Relaxed structures: P3221 SiO2(10-11) on Cmcm InBr(010)

3 cells of SiO2(10-11) on 5 of InBr(010), with [01-1-1] along [201]; the film is strained by +4.1% and −1.9% in the plane and +0.1% along its normal. The learned potential PET-MAD placed the film on the substrate, for up to three pairs of terminations. DFT then relaxed up to 6 Å on each side of the interface, with the rest of the substrate held and the rest of the film rigid, and the same atoms of each slab alone.

The interface (40 Br, 40 In, 108 O and 54 Si atoms), relaxed in r2SCAN+rVV10:
242
Lattice="-8.9983 4.5398 0 -4.4992 -9.0797 0 0 0 57.6" pbc="T T F"
In -8.997 -5.678 7.208
In -4.498 -5.678 7.208
In -8.997 -1.138 7.208
In -4.498 -1.138 7.208
In -8.997 3.402 7.208
Br -6.749 -7.938 7.796
Br -11.248 -3.398 7.796
Br -6.749 -3.398 7.796
Br -2.25 -3.398 7.796
Br -6.749 1.142 7.796
Br -8.998 -5.668 10.199
Br -4.499 -5.668 10.199
Br -8.998 -1.128 10.199
Br -4.499 -1.128 10.199
Br -8.998 3.412 10.199
In -6.748 -7.942 10.779
In -11.247 -3.402 10.779
In -6.748 -3.402 10.779
In -2.249 -3.402 10.779
In -6.748 1.138 10.779
In -6.749 -5.675 13.351
In -11.248 -1.135 13.351
In -6.749 -1.135 13.351
In -2.25 -1.135 13.351
In -6.749 3.405 13.351
Br -4.499 -7.945 13.945
Br -8.998 -3.405 13.945
Br -4.499 -3.405 13.945
Br -8.998 1.135 13.945
Br -4.499 1.135 13.945
Br -6.749 -5.675 16.336
Br -11.248 -1.135 16.336
Br -6.749 -1.135 16.336
Br -2.25 -1.135 16.336
Br -6.749 3.405 16.336
In -4.499 -7.945 16.93
In -8.998 -3.405 16.93
In -4.499 -3.405 16.93
In -8.998 1.135 16.93
In -4.499 1.135 16.93
In -8.998 -5.675 19.459
In -4.499 -5.675 19.459
In -8.998 -1.135 19.459
In -4.499 -1.135 19.459
In -8.998 3.405 19.459
Br -11.248 -3.405 20.052
Br -6.749 -3.405 20.052
Br -2.25 -3.405 20.052
Br -6.749 1.135 20.052
Br -2.25 1.135 20.052
Br -8.998 -5.675 22.444
Br -4.499 -5.675 22.444
Br -8.998 -1.135 22.444
Br -4.499 -1.135 22.444
Br -8.998 3.405 22.444
In -11.248 -3.405 23.038
In -6.749 -3.405 23.038
In -2.25 -3.405 23.038
In -6.749 1.135 23.038
In -2.25 1.135 23.038
In -11.465 -1.061 25.479
In -7.199 -5.662 25.567
In -2.43 -1.221 25.588
Br -4.477 0.98 25.688
In -7.198 3.556 25.871
Br -4.61 -7.755 26.102
Br -4.495 -3.37 26.186
In -6.812 -1.134 26.259
Br -9.507 -3.673 26.396
Br -9.592 0.725 27.176
Br -2.43 -0.84 28.625
Br -7.416 -6.057 28.715
Br -6.223 0.703 28.756
In -8.27 2.829 28.955
In -6.98 -2.938 29.157
In -4.595 -7.564 29.352
Br -3.243 -4.184 29.938
Br -10.289 -4.151 30.018
In -8.907 -0.42 30.017
In -3.557 0.946 30.178
O -8.677 1.63 30.959
O -6.111 -7.673 31.221
O -7.044 -3.183 31.245
Si -3.334 -4.979 32.015
Si -10.694 -4.938 32.057
O -11.206 -1.599 32.117
O -6.256 -0.777 32.114
Si -4.714 -0.283 32.094
O -9.716 -6.215 32.205
O -4.833 -5.511 32.194
O -3.736 -1.574 32.177
O -7.746 3.737 32.193
Si -8.655 2.37 32.388
Si -5.813 -6.783 32.523
Si -7.082 -2.172 32.456
O -1.169 -1.77 32.849
O -8.63 -1.699 32.819
O -7.233 -6.254 33.138
O -10.263 -3.806 33.117
O -2.881 -3.838 33.059
Si -10.124 -2.19 33.189
Si -2.675 -2.232 33.201
Si -8.738 -6.778 33.388
O -4.385 0.689 33.369
O -7.976 1.566 33.636
O -5 -7.549 33.701
O -6.42 -2.791 33.803
O -3.056 -1.803 34.697
O -10.547 -1.722 34.66
O -9.29 -6.25 34.783
Si -5.082 -8.03 35.232
Si -8.044 1.075 35.179
Si -6.559 -3.451 35.257
O -12.992 -4.667 35.406
O -5.481 -4.645 35.403
O -6.994 -0.137 35.39
O -8.086 -3.967 35.47
O -9.57 0.597 35.488
O -2.108 0.566 35.502
Si -10.461 -0.692 35.902
Si -2.988 -0.73 35.9
Si -9.014 -5.192 35.965
O -4.651 -6.897 36.308
O -2.974 -4.812 36.314
O -4.491 -0.297 36.313
O -7.578 2.201 36.255
O -10.489 -4.7 36.416
O -6.17 -2.377 36.403
Si -12.004 -5.288 36.525
Si -4.512 -5.304 36.52
Si -6.027 -0.776 36.525
O -8.216 -5.993 37.113
O -9.715 -1.453 37.113
O -2.217 -1.453 37.113
O -12.503 -4.92 38.014
O -5.005 -4.92 38.014
O -6.505 -0.381 38.014
Si -8.373 -6.624 38.585
Si -9.873 -2.084 38.585
Si -2.374 -2.084 38.585
O -8.797 -3.277 38.739
O -10.297 1.263 38.739
O -2.798 1.263 38.739
O -11.399 -2.61 38.762
O -3.901 -2.61 38.762
O -5.4 1.93 38.762
Si -12.312 -3.867 39.222
Si -4.813 -3.867 39.222
Si -6.313 0.673 39.222
O -4.8 -7.956 39.682
O -7.988 -5.527 39.714
O -6.299 -3.416 39.682
O -9.488 -0.987 39.714
O -1.99 -0.987 39.714
O -7.799 1.124 39.682
Si -7.831 -3.927 39.865
Si -9.331 0.613 39.865
Si -1.832 0.613 39.865
O -11.535 -4.587 40.439
O -4.037 -4.587 40.439
O -5.536 -0.047 40.439
O -8.325 -3.515 41.34
O -9.824 1.025 41.34
O -2.326 1.025 41.34
Si -11.692 -5.218 41.911
Si -4.194 -5.218 41.911
Si -5.694 -0.679 41.911
O -5.721 -5.744 42.088
O -12.116 -1.871 42.065
O -4.618 -1.871 42.065
O -7.22 -1.204 42.088
O -6.118 2.669 42.065
O -8.72 3.336 42.088
Si -6.633 -7.001 42.548
Si -8.133 -2.461 42.548
Si -9.633 2.078 42.548
O -8.119 -6.55 43.008
O -11.308 -4.121 43.04
O -3.809 -4.121 43.04
O -9.619 -2.01 43.008
O -2.12 -2.01 43.008
O -5.309 0.419 43.04
Si -11.151 -2.521 43.191
Si -3.652 -2.521 43.191
Si -5.152 2.019 43.191
O -5.856 -7.722 43.766
O -7.356 -3.182 43.766
O -8.856 1.358 43.766
O -11.644 -2.109 44.666
O -4.145 -2.109 44.666
O -5.645 2.431 44.666
Si -7.513 -3.813 45.238
Si -9.013 0.727 45.238
Si -1.515 0.727 45.238
O -6.427 -4.997 45.391
O -9.04 -4.338 45.414
O -7.926 -0.457 45.391
O -0.428 -0.457 45.391
O -10.54 0.202 45.414
O -3.041 0.202 45.414
Si -9.949 -5.604 45.87
Si -11.448 -1.064 45.87
Si -3.95 -1.064 45.87
O -5.658 -7.251 46.377
O -11.428 -5.181 46.378
O -3.93 -5.181 46.378
O -7.158 -2.711 46.377
O -5.429 -0.641 46.378
O -8.658 1.829 46.377
Si -5.488 -5.647 46.545
Si -6.987 -1.107 46.545
Si -8.487 3.432 46.545
O -9.099 -6.306 47.066
O -10.599 -1.767 47.066
O -3.1 -1.767 47.066
O -6.036 -5.191 47.992
O -7.535 -0.651 47.992
O -9.035 3.888 47.992
Si -10.683 -2.49 48.503
Si -3.185 -2.49 48.503
Si -4.685 2.05 48.503
O -9.441 -3.566 48.59
O -1.943 -3.566 48.59
O -3.443 0.974 48.59
O -12.129 -3.084 48.728
O -4.63 -3.084 48.728
O -6.13 1.456 48.728
Si -8.306 -4.39 49.295
Si -9.806 0.149 49.295
Si -2.307 0.149 49.295
Si -12.919 -4.403 49.355
Si -5.421 -4.403 49.355
Si -6.92 0.137 49.355
O -8.698 -5.889 49.593
O -10.198 -1.349 49.593
O -2.699 -1.349 49.593
O -5.472 -8.312 49.803
O -6.971 -3.773 49.803
O -8.471 0.767 49.803
O -12.117 -5.215 50.368
O -4.619 -5.215 50.368
O -6.118 -0.675 50.368

The strained slab of P3221 SiO2(10-11) alone (108 O and 54 Si atoms), relaxed in r2SCAN+rVV10:
162
Lattice="-8.9983 4.5398 0 -4.4992 -9.0797 0 0 0 33.6" pbc="T T F"
O -6.002 -8.138 7.4
O -7.501 -3.582 7.394
O -8.965 0.963 7.373
O -4.91 -5.589 7.96
O -6.407 -1.038 7.967
O -7.906 3.51 7.977
O -9.743 -6.154 8.111
O -11.244 -1.616 8.111
O -3.745 -1.615 8.11
Si -5.793 -7.01 8.404
Si -10.958 -5.194 8.384
Si -3.469 -5.204 8.381
Si -7.292 -2.46 8.404
Si -4.963 -0.657 8.38
Si -8.782 2.076 8.397
O -1.192 -1.859 9.044
O -7.19 -6.385 9.056
O -10.549 -3.852 9.081
O -3.068 -3.858 9.074
O -8.69 -1.835 9.057
O -4.559 0.685 9.079
Si -8.704 -6.793 9.216
Si -2.705 -2.258 9.212
Si -10.201 -2.25 9.217
O -4.854 -7.315 9.766
O -6.356 -2.775 9.766
O -7.855 1.762 9.765
O -9.241 -6.316 10.659
O -10.741 -1.773 10.659
O -3.236 -1.779 10.657
Si -5.035 -8.005 11.202
Si -6.536 -3.466 11.202
Si -8.035 1.075 11.201
O -12.958 -4.665 11.369
O -5.459 -4.665 11.369
O -8.066 -4.017 11.384
O -6.96 -0.126 11.37
O -9.566 0.525 11.386
O -2.066 0.522 11.383
Si -8.987 -5.258 11.868
Si -10.486 -0.716 11.87
Si -2.987 -0.72 11.866
O -10.477 -4.798 12.31
O -2.979 -4.797 12.311
O -4.478 -0.261 12.306
O -4.659 -6.927 12.363
O -6.16 -2.388 12.364
O -7.657 2.153 12.362
Si -4.511 -5.324 12.503
Si -6.011 -0.785 12.503
Si -7.51 3.755 12.503
O -8.212 -5.986 13.079
O -9.712 -1.446 13.079
O -2.213 -1.446 13.079
O -12.5 -4.913 13.979
O -5.001 -4.913 13.979
O -6.501 -0.373 13.979
Si -8.369 -6.617 14.551
Si -9.869 -2.077 14.551
Si -2.37 -2.077 14.551
O -8.793 -3.269 14.704
O -11.396 -2.602 14.727
O -3.897 -2.602 14.727
O -10.293 1.271 14.704
O -2.794 1.271 14.704
O -5.397 1.938 14.727
Si -12.309 -3.86 15.188
Si -4.81 -3.86 15.188
Si -6.31 0.68 15.188
O -4.796 -7.948 15.648
O -6.296 -3.409 15.648
O -7.796 1.131 15.648
O -7.985 -5.519 15.679
O -9.485 -0.98 15.679
O -1.986 -0.98 15.679
Si -7.827 -3.919 15.831
Si -9.327 0.621 15.831
Si -1.829 0.621 15.831
O -11.532 -4.58 16.405
O -4.033 -4.58 16.405
O -5.533 -0.04 16.405
O -8.321 -3.508 17.306
O -9.821 1.032 17.306
O -2.322 1.032 17.306
Si -11.689 -5.211 17.877
Si -4.19 -5.211 17.877
Si -5.69 -0.671 17.877
O -12.113 -1.864 18.031
O -4.614 -1.864 18.031
O -6.114 2.676 18.031
O -5.717 -5.736 18.054
O -7.217 -1.197 18.054
O -8.717 3.343 18.054
Si -6.63 -6.994 18.514
Si -8.129 -2.454 18.514
Si -9.629 2.086 18.514
O -8.116 -6.543 18.974
O -11.304 -4.114 19.006
O -3.806 -4.114 19.006
O -9.615 -2.003 18.974
O -2.117 -2.003 18.974
O -5.306 0.426 19.006
Si -11.147 -2.514 19.157
Si -3.648 -2.514 19.157
Si -5.148 2.026 19.157
O -5.853 -7.714 19.731
O -7.353 -3.174 19.731
O -8.852 1.365 19.731
O -11.64 -2.102 20.632
O -4.142 -2.102 20.632
O -5.642 2.438 20.632
Si -7.51 -3.806 21.203
Si -9.01 0.734 21.203
Si -1.511 0.734 21.203
O -6.423 -4.989 21.357
O -9.037 -4.331 21.38
O -7.923 -0.45 21.357
O -0.424 -0.45 21.357
O -10.537 0.209 21.38
O -3.038 0.209 21.38
Si -9.945 -5.597 21.836
Si -11.445 -1.057 21.836
Si -3.946 -1.057 21.836
O -5.655 -7.244 22.343
O -11.425 -5.174 22.344
O -3.926 -5.174 22.344
O -7.154 -2.704 22.343
O -5.426 -0.634 22.344
O -8.654 1.836 22.343
Si -5.484 -5.64 22.511
Si -6.984 -1.1 22.511
Si -8.483 3.44 22.511
O -9.095 -6.299 23.032
O -10.595 -1.759 23.032
O -3.097 -1.759 23.032
O -6.032 -5.184 23.958
O -7.532 -0.644 23.958
O -9.032 3.896 23.958
Si -10.68 -2.482 24.469
Si -3.181 -2.482 24.469
Si -4.681 2.058 24.469
O -9.438 -3.558 24.556
O -1.939 -3.558 24.556
O -3.439 0.982 24.556
O -12.125 -3.077 24.694
O -4.627 -3.077 24.694
O -6.126 1.463 24.694
Si -12.916 -4.395 25.32
Si -8.303 -4.383 25.261
Si -5.417 -4.395 25.32
Si -6.917 0.145 25.32
Si -9.802 0.157 25.261
Si -2.304 0.157 25.261
O -8.694 -5.882 25.558
O -10.194 -1.342 25.558
O -2.696 -1.342 25.558
O -5.468 -8.305 25.769
O -6.968 -3.765 25.769
O -8.467 0.775 25.769
O -12.114 -5.208 26.333
O -4.615 -5.208 26.333
O -6.115 -0.668 26.333

The interface (40 Br, 40 In, 108 O and 54 Si atoms), relaxed in r2SCAN+rVV10:
242
Lattice="-8.9983 4.5398 0 -4.4992 -9.0797 0 0 0 57.6" pbc="T T F"
In -8.997 -5.678 6.544
In -4.498 -5.678 6.544
In -8.997 -1.138 6.544
In -4.498 -1.138 6.544
In -8.997 3.402 6.544
Br -6.749 -7.938 7.132
Br -11.248 -3.398 7.132
Br -6.749 -3.398 7.132
Br -2.25 -3.398 7.132
Br -6.749 1.142 7.132
Br -8.998 -5.668 9.534
Br -4.499 -5.668 9.534
Br -8.998 -1.128 9.534
Br -4.499 -1.128 9.534
Br -8.998 3.412 9.534
In -6.748 -7.942 10.115
In -11.247 -3.402 10.115
In -6.748 -3.402 10.115
In -2.249 -3.402 10.115
In -6.748 1.138 10.115
In -6.749 -5.675 12.687
In -11.248 -1.135 12.687
In -6.749 -1.135 12.687
In -2.25 -1.135 12.687
In -6.749 3.405 12.687
Br -4.499 -7.945 13.28
Br -8.998 -3.405 13.28
Br -4.499 -3.405 13.28
Br -8.998 1.135 13.28
Br -4.499 1.135 13.28
Br -6.749 -5.675 15.672
Br -11.248 -1.135 15.672
Br -6.749 -1.135 15.672
Br -2.25 -1.135 15.672
Br -6.749 3.405 15.672
In -4.499 -7.945 16.265
In -8.998 -3.405 16.265
In -4.499 -3.405 16.265
In -8.998 1.135 16.265
In -4.499 1.135 16.265
In -8.998 -5.675 18.795
In -4.499 -5.675 18.795
In -8.998 -1.135 18.795
In -4.499 -1.135 18.795
In -8.998 3.405 18.795
Br -11.248 -3.405 19.388
Br -6.749 -3.405 19.388
Br -2.25 -3.405 19.388
Br -6.749 1.135 19.388
Br -2.25 1.135 19.388
Br -8.998 -5.675 21.78
Br -4.499 -5.675 21.78
Br -8.998 -1.135 21.78
Br -4.499 -1.135 21.78
Br -8.998 3.405 21.78
In -11.248 -3.405 22.373
In -6.749 -3.405 22.373
In -2.25 -3.405 22.373
In -6.749 1.135 22.373
In -2.25 1.135 22.373
In -6.397 -5.555 24.844
In -6.351 -1.091 24.802
In -10.775 -5.664 25.063
Br -4.053 -7.476 25.229
In -1.762 -0.783 25.163
In -10.775 -0.818 25.266
Br -4.527 -3.398 25.523
Br -4.442 1.032 25.492
Br -8.613 1.582 25.619
Br -8.686 -3.252 25.875
In -1.115 0.516 28.082
Br -2.484 -2.254 28.336
In -9.676 -0.133 28.281
Br -7.61 -6.15 28.409
Br -11.36 -5.557 28.487
In -8.691 -3.25 28.778
Br -5.621 -0.448 28.954
Br -3.479 -5.538 29.56
In -5.184 1.957 29.712
In -4.281 -3.125 30.087
O -8.787 0.617 30.077
O -5.622 -8.272 30.158
O -6.421 -3.567 30.212
Si -6.854 -4.317 31.562
Si -1.072 0.146 31.567
Si -8.556 0.215 31.563
O -8.979 3.481 31.717
O -5.884 -5.592 31.8
O -8.4 -4.839 31.765
O -7.656 -1.132 31.802
O -2.557 -0.44 32.008
Si -9.406 -6.096 32.079
Si -3.61 -1.659 32.152
O -10.034 -0.021 32.32
O -7.788 1.315 32.515
O -10.88 -5.526 32.557
O -5.045 -7.873 32.748
O -5.062 -1.089 32.704
Si -7.877 2.914 32.723
O -6.56 -3.304 32.827
Si -5.005 -6.284 32.927
Si -6.577 -1.69 32.856
O -3.504 -5.58 32.981
Si -10.951 -0.862 33.266
O -2.937 -2.578 33.381
O -4.315 2.117 33.361
O -10.277 -2.262 33.649
O -7.092 -1.294 34.342
O -8.377 3.203 34.253
O -5.63 -5.916 34.38
Si -4.429 1.465 34.825
Si -3.027 -3.073 34.878
O -10.928 0.084 34.902
Si -10.433 -3.112 35.013
O -3.409 0.211 35.037
O -9.385 -4.317 35.056
O -11.97 -3.555 35.203
O -4.495 -3.592 35.225
O -5.957 0.996 35.154
Si -6.876 -0.272 35.541
Si -8.371 4.203 35.5
Si -5.444 -4.862 35.564
O -0.883 0.081 35.939
O -8.467 -6.548 35.975
O -6.899 -4.362 36.047
O -2.466 -2.044 35.984
O -8.405 0.173 35.982
Si -2.413 -0.405 36.15
Si -8.401 -4.955 36.174
O -10.005 -2.04 36.172
Si -9.87 -0.446 36.208
O -4.645 -5.618 36.741
O -6.144 -1.079 36.741
O -7.644 3.461 36.741
O -8.932 -4.546 37.642
O -10.432 -0.006 37.642
O -2.934 -0.006 37.642
Si -4.802 -6.25 38.213
Si -6.302 -1.71 38.213
Si -7.801 2.83 38.213
O -3.726 -7.442 38.367
O -6.329 -6.775 38.39
O -5.226 -2.902 38.367
O -7.828 -2.235 38.39
O -6.726 1.638 38.367
O -9.328 2.305 38.39
Si -8.741 -3.493 38.85
Si -10.241 1.047 38.85
Si -2.742 1.047 38.85
O -11.916 -5.152 39.342
O -4.417 -5.152 39.342
O -10.227 -3.041 39.31
O -2.728 -3.041 39.31
O -5.917 -0.612 39.342
O -4.228 1.498 39.31
Si -11.759 -3.552 39.493
Si -4.26 -3.552 39.493
Si -5.76 0.988 39.493
O -7.964 -4.213 40.068
O -9.464 0.327 40.068
O -1.965 0.327 40.068
O -12.252 -3.14 40.968
O -4.753 -3.14 40.968
O -6.253 1.399 40.968
Si -8.122 -4.844 41.539
Si -9.621 -0.304 41.539
Si -2.123 -0.304 41.539
O -7.046 -6.036 41.693
O -9.648 -5.369 41.716
O -8.546 -1.496 41.693
O -1.047 -1.496 41.693
O -11.148 -0.829 41.716
O -3.649 -0.829 41.716
Si -12.061 -2.087 42.176
Si -4.562 -2.087 42.176
Si -6.062 2.453 42.176
O -4.548 -6.176 42.637
O -6.048 -1.636 42.637
O -7.548 2.904 42.637
O -7.737 -3.747 42.668
O -9.237 0.793 42.668
O -1.738 0.793 42.668
Si -6.08 -6.686 42.819
Si -7.58 -2.147 42.819
Si -9.079 2.393 42.819
O -11.284 -2.807 43.394
O -3.785 -2.807 43.394
O -5.285 1.733 43.394
O -6.573 -6.275 44.295
O -8.073 -1.735 44.295
O -9.573 2.805 44.295
O -10.415 -4.688 44.947
O -2.916 -4.688 44.947
Si -11.441 -3.438 44.866
Si -3.943 -3.438 44.866
O -4.416 -0.149 44.947
Si -5.442 1.102 44.866
O -12.968 -3.964 45.043
O -5.469 -3.964 45.043
O -6.969 0.576 45.043
Si -6.403 -5.215 45.495
Si -7.903 -0.676 45.495
Si -0.404 -0.676 45.495
O -7.915 -4.7 45.794
O -9.415 -0.16 45.794
O -1.917 -0.16 45.794
Si -9.394 -5.183 46.095
O -10.989 -2.367 46.144
O -3.49 -2.367 46.144
Si -10.894 -0.643 46.095
Si -3.395 -0.643 46.095
O -4.99 2.172 46.144
O -5.789 -5.922 46.78
O -7.289 -1.382 46.78
O -8.789 3.158 46.78
O -9.97 -4.581 47.465
O -2.471 -4.581 47.465
O -3.971 -0.041 47.465
Si -10.528 -3.12 47.879
Si -3.029 -3.12 47.879
Si -4.529 1.42 47.879
O -7.871 -6.632 48.236
O -9.371 -2.093 48.236
O -1.872 -2.093 48.236
Si -6.215 -6.4 48.295
Si -7.715 -1.86 48.295
Si -9.215 2.68 48.295
O -5.516 -7.807 48.547
O -7.016 -3.268 48.547
O -8.516 1.272 48.547
O -11.903 -3.153 48.585
O -4.404 -3.153 48.585
O -5.904 1.387 48.585
O -5.773 -5.303 49.346
O -7.273 -0.763 49.346
O -8.773 3.777 49.346
Si -4.238 -8.214 49.541
Si -5.738 -3.674 49.541
Si -7.238 0.866 49.541
O -4.182 -7.608 50.95
O -5.682 -3.068 50.95
O -7.182 1.472 50.95

The strained slab of P3221 SiO2(10-11) alone (108 O and 54 Si atoms), relaxed in r2SCAN+rVV10:
162
Lattice="-8.9983 4.5398 0 -4.4992 -9.0797 0 0 0 34.56" pbc="T T F"
O -5.735 -7.887 6.963
O -7.232 -3.347 6.964
O -8.731 1.191 6.966
Si -5.137 -8.416 8.244
Si -6.634 -3.878 8.245
Si -8.133 0.661 8.247
O -5.547 -5.11 8.371
O -7.046 -0.571 8.371
O -8.547 3.972 8.373
O -4.36 -7.348 9.309
O -5.86 -2.807 9.31
O -7.36 1.735 9.31
Si -4.612 -5.786 9.435
O -7.887 -4.409 9.36
Si -6.111 -1.245 9.436
O -9.387 0.13 9.361
O -1.887 0.131 9.363
Si -7.612 3.297 9.437
O -10.616 -5.022 9.542
O -3.118 -5.023 9.541
O -4.616 -0.483 9.543
Si -9.084 -5.222 9.865
Si -10.585 -0.683 9.864
Si -3.085 -0.683 9.867
O -8.707 -6.723 10.338
O -10.208 -2.184 10.338
O -2.708 -2.184 10.338
O -5.26 -5.569 10.95
O -6.76 -1.029 10.951
O -8.261 3.512 10.951
O -9.223 -4.312 11.713
Si -10.27 -2.972 11.724
Si -2.771 -2.973 11.724
O -10.721 0.228 11.712
O -3.223 0.229 11.712
Si -4.271 1.568 11.724
O -11.759 -3.386 12.107
O -4.26 -3.386 12.107
O -5.76 1.154 12.107
Si -12.709 -4.692 12.259
Si -5.21 -4.693 12.259
Si -6.71 -0.152 12.259
O -6.721 -4.252 12.723
O -8.22 0.289 12.723
O -0.722 0.289 12.723
O -8.185 -6.489 12.848
O -9.685 -1.949 12.848
O -2.186 -1.949 12.848
Si -8.181 -4.874 12.94
Si -9.68 -0.334 12.94
Si -2.182 -0.334 12.94
O -4.517 -5.527 13.462
O -6.017 -0.987 13.462
O -7.517 3.553 13.462
O -8.805 -4.455 14.363
O -10.305 0.085 14.363
O -2.806 0.085 14.363
Si -4.675 -6.158 14.934
Si -6.174 -1.618 14.934
Si -7.674 2.922 14.934
O -6.201 -6.684 15.11
O -12.597 -2.811 15.088
O -5.099 -2.811 15.088
O -7.701 -2.144 15.11
O -6.598 1.729 15.088
O -9.201 2.396 15.11
Si -8.614 -3.401 15.571
Si -10.114 1.139 15.571
Si -2.615 1.139 15.571
O -10.1 -2.95 16.031
O -2.601 -2.95 16.031
O -4.101 1.59 16.031
O -11.789 -5.061 16.062
O -4.29 -5.061 16.062
O -5.79 -0.521 16.062
Si -11.631 -3.461 16.214
Si -4.133 -3.461 16.214
Si -5.633 1.079 16.214
O -7.837 -4.122 16.788
O -9.337 0.418 16.788
O -1.838 0.418 16.788
O -12.125 -3.049 17.689
O -4.626 -3.049 17.689
O -6.126 1.491 17.689
Si -7.994 -4.753 18.26
Si -9.494 -0.213 18.26
Si -1.996 -0.213 18.26
O -6.919 -5.945 18.414
O -9.521 -5.278 18.437
O -8.418 -1.405 18.414
O -0.92 -1.405 18.414
O -11.021 -0.738 18.437
O -3.522 -0.738 18.437
Si -11.934 -1.996 18.897
Si -4.435 -1.996 18.897
Si -5.935 2.544 18.897
O -6.11 -8.195 19.389
O -4.421 -6.084 19.357
O -7.61 -3.655 19.389
O -5.921 -1.545 19.357
O -9.11 0.885 19.389
O -7.421 2.995 19.357
Si -5.953 -6.595 19.54
Si -7.452 -2.055 19.54
Si -8.952 2.485 19.54
O -11.157 -2.716 20.114
O -3.658 -2.716 20.114
O -5.158 1.824 20.114
O -6.446 -6.183 21.015
O -7.946 -1.643 21.015
O -9.446 2.896 21.015
Si -11.314 -3.347 21.586
Si -3.815 -3.347 21.586
Si -5.315 1.193 21.586
O -10.287 -4.597 21.667
O -2.789 -4.597 21.667
O -4.289 -0.057 21.667
O -12.841 -3.872 21.763
O -5.342 -3.872 21.763
O -6.842 0.667 21.763
Si -6.276 -5.124 22.215
Si -7.776 -0.584 22.215
Si -9.275 3.955 22.215
O -7.788 -4.608 22.514
O -9.288 -0.068 22.514
O -1.789 -0.068 22.514
Si -9.267 -5.092 22.816
Si -10.767 -0.552 22.816
Si -3.268 -0.552 22.816
O -10.861 -2.276 22.864
O -3.363 -2.276 22.864
O -4.863 2.264 22.864
O -5.662 -5.831 23.5
O -7.162 -1.291 23.5
O -8.662 3.249 23.5
O -9.842 -4.489 24.186
O -2.344 -4.489 24.186
O -3.843 0.05 24.186
Si -10.4 -3.029 24.6
Si -2.902 -3.029 24.6
Si -4.402 1.511 24.6
O -7.744 -6.541 24.957
Si -6.088 -6.309 25.016
O -9.244 -2.001 24.957
O -1.745 -2.001 24.957
Si -7.588 -1.769 25.016
Si -9.088 2.771 25.016
O -5.389 -7.716 25.268
O -6.889 -3.176 25.268
O -11.775 -3.062 25.306
O -4.277 -3.062 25.306
O -8.388 1.364 25.268
O -5.777 1.478 25.306
O -5.646 -5.211 26.067
O -7.146 -0.671 26.067
O -8.646 3.868 26.067
Si -4.111 -8.123 26.262
Si -5.611 -3.583 26.262
Si -7.111 0.957 26.262
O -4.055 -7.517 27.67
O -5.555 -2.977 27.67
O -7.055 1.563 27.67
